Relaxed point defects in ZnFe2O4 (Fd-3m)

Each is one defect in a periodic cell, named by the atoms that it adds and removes. Nearby atoms may have rearranged, and its site needn't be the most stable one. Unless it was free, the lattice is the bulk crystal's, which may come from another functional.

One O vacancy (Fe32O63Zn16, net moment 2 μB), relaxed in r2SCAN+U:
111
Lattice="0 -8.4433 -8.4433 0 -8.4433 8.4433 -8.4594 8.4433 0" pbc="T T T"
O -2.206 -6.419 -6.42
O -6.438 -2.201 -6.425
O -4.312 -4.305 -6.252
Fe -6.339 -4.225 -6.33
O -0.096 -8.543 -6.247
Zn -1.058 -5.286 -5.274
Zn -5.294 -1.064 -5.276
O -0.086 -10.482 -4.305
O -2.028 -8.525 -4.304
O -4.311 -6.253 -4.303
O -6.261 -4.303 -4.303
Fe -2.105 -10.548 -4.212
Fe -6.337 -6.327 -4.221
Fe -4.229 -4.223 -4.22
Fe -8.438 0.003 -4.211
O -8.367 2.017 -4.162
O -2.204 -4.14 -4.142
O -4.137 -2.201 -4.142
O -6.448 0.021 -4.137
Zn -3.157 -7.384 -3.161
Zn -7.394 -3.155 -3.159
O -2.197 -10.632 -2.18
O -6.436 -6.417 -2.192
O -4.141 -4.142 -2.196
O -2.21 -2.203 -2.202
O -8.377 0.083 -2.193
Fe -2.103 -12.652 -2.101
Fe -4.219 -10.544 -2.102
Fe -2.111 -4.231 -2.116
Fe -4.241 -2.113 -2.114
Fe -6.326 0.031 -2.143
O -6.448 2.012 -2.123
Fe -8.43 2.116 -2.127
O -0.072 -12.745 -2.015
O -4.308 -8.514 -2.017
O -2.028 -6.247 -2.021
O -0.081 -4.295 -2.032
O -6.255 -2.036 -2.015
O -4.299 -0.082 -2.031
Zn -1.078 -1.074 -1.073
Zn -5.292 3.163 -1.059
Zn -1.047 -9.489 -1.045
Zn -5.289 -5.272 -1.05
O -0.093 -14.69 -0.091
O -2.019 -12.746 -0.07
O -4.309 -10.462 -0.072
O -6.254 -8.533 -0.089
O -0.087 -6.245 -0.081
O -2.03 -4.3 -0.084
O -4.307 -2.028 -0.084
O -6.254 -0.088 -0.082
Fe -4.226 -8.428 0.018
Fe -2.107 -6.327 0.006
Fe -8.443 -4.221 0.019
Fe -0.002 -4.225 -0.008
Fe -6.338 -2.104 0
Fe -4.239 -0.002 -0.006
Fe -2.14 2.12 -0.005
Fe -6.329 6.306 -0.004
O -2.213 -8.355 0.093
O -4.167 -6.408 0.119
O -6.423 -4.162 0.129
O -8.368 -2.204 0.094
O -2.191 0.087 0.087
O -4.14 2.026 0.087
O -6.435 4.305 0.085
O -8.367 6.261 0.086
Zn -7.655 -7.644 0.806
Zn -7.4 1.053 1.044
Zn -3.166 -11.606 1.061
Zn -3.171 -3.166 1.05
O -4.169 -8.328 2.039
O -2.153 -6.413 2.025
O -8.331 -4.165 2.044
O -6.432 -2.139 2.022
O -4.14 0.087 2.025
O -8.366 4.301 2.024
Fe -2.113 -8.427 2.119
Fe -4.213 -6.303 2.137
Fe -8.451 -2.11 2.119
Fe -0.01 -2.14 2.122
Fe -2.137 -0.006 2.124
Fe -4.233 2.113 2.113
O -2.026 -10.465 2.194
O -0.083 -8.525 2.196
O -4.314 -4.304 2.191
Fe -6.305 -4.174 2.162
O -2.036 -2.034 2.197
O -6.26 2.191 2.194
Zn -1.052 -5.267 3.175
Zn -5.277 -1.047 3.177
O -0.085 -10.466 4.144
O -2.032 -8.522 4.143
O -4.304 -6.226 4.122
O -6.229 -4.227 4.126
Fe -2.115 -10.555 4.218
Fe -0.005 -8.444 4.222
Fe -6.329 -6.308 4.202
Fe -4.231 -4.213 4.243
O -2.197 -4.13 4.317
O -4.126 -2.179 4.318
O -6.435 0.088 4.308
O -8.365 2.028 4.307
Zn -3.182 -7.375 5.267
Zn -7.397 -3.161 5.278
Fe -0.008 -6.32 6.309
O -4.132 -4.13 6.265
Fe -6.327 -0.001 6.311
O -8.366 0.089 6.263
O -2.034 -6.241 6.412
O -6.251 -2.023 6.418
